Relaxed point defects in MgZr4N5 (I4/m)

Each is one defect in a periodic cell, named by the atoms that it adds and removes. Nearby atoms may have rearranged, and its site needn't be the most stable one. Unless it was free, the lattice is the bulk crystal's, which may come from another functional.

One Mg vacancy (Mg7N40Zr32), relaxed in r2SCAN:
79
Lattice="-7.1989 7.1989 0 7.1989 0 9.0717 14.3978 14.3978 18.1433" pbc="T T T"
N -3.599 3.599 0
Zr -5.097 7.934 2.243
N -1.46 4.294 2.27
Zr 1.448 2.837 4.541
N 3.599 3.599 4.536
N 0.701 5.037 4.527
N -2.162 6.497 4.527
Zr -2.837 8.646 4.531
N 0 7.199 6.68
N 4.297 1.445 6.806
Mg 3.599 3.599 6.816
Zr 0.735 5.097 6.828
N 2.901 5.754 6.806
Zr 2.102 7.934 6.828
Zr -0.735 9.301 6.828
N -1.46 11.493 6.801
N 6.461 2.245 9.072
Zr 5.729 4.374 9.072
Zr 2.793 5.79 9.072
N 5.041 6.514 9.072
Mg 7.199 7.199 9.072
N 2.245 7.937 9.072
Zr 4.374 8.669 9.072
Zr 1.409 9.991 9.072
N 3.599 10.798 9.072
N 0.685 12.24 9.072
N 8.644 2.901 11.337
Zr 7.935 5.033 11.332
Zr 5.033 6.463 11.332
N 7.199 7.199 11.335
N 4.294 8.659 11.342
Zr 6.463 9.364 11.332
Mg 3.599 10.798 11.328
N 5.754 11.496 11.337
N 2.905 12.938 11.342
Zr 2.166 15.134 11.332
Zr 10.036 5.751 13.603
Mg 7.199 7.199 13.581
N 9.36 7.9 13.599
N 6.497 9.36 13.599
Zr 8.646 10.036 13.603
N 10.798 10.798 13.608
Zr 5.751 11.561 13.612
N 7.9 12.236 13.616
N 5.037 13.696 13.616
Mg 7.199 14.398 13.634
Zr 4.362 15.845 13.612
Zr 12.232 6.463 15.883
N 11.493 8.659 15.873
N 8.644 10.1 15.878
Mg 10.798 10.798 15.887
Zr 7.935 12.232 15.883
N 10.103 12.937 15.873
N 7.199 14.398 15.88
Zr 9.364 15.134 15.883
Zr 6.463 16.563 15.883
N 5.754 18.695 15.878
N 13.713 9.357 18.143
Zr 12.988 11.605 18.143
Zr 10.023 12.928 18.143
N 12.153 13.66 18.143
N 9.357 15.082 18.143
Zr 11.605 15.807 18.143
Zr 8.669 17.222 18.143
N 7.937 19.352 18.143
N 15.858 10.103 20.414
Zr 15.132 12.296 20.387
Zr 12.296 13.663 20.387
N 11.496 15.843 20.409
Zr 13.663 16.5 20.387
Mg 10.798 17.997 20.399
N 10.1 20.152 20.409
N 14.398 14.398 20.535
Zr 17.235 12.95 22.684
N 16.559 15.099 22.688
N 13.696 16.559 22.688
Zr 12.95 18.759 22.674
N 15.858 17.302 24.945
Zr 19.495 13.663 24.972
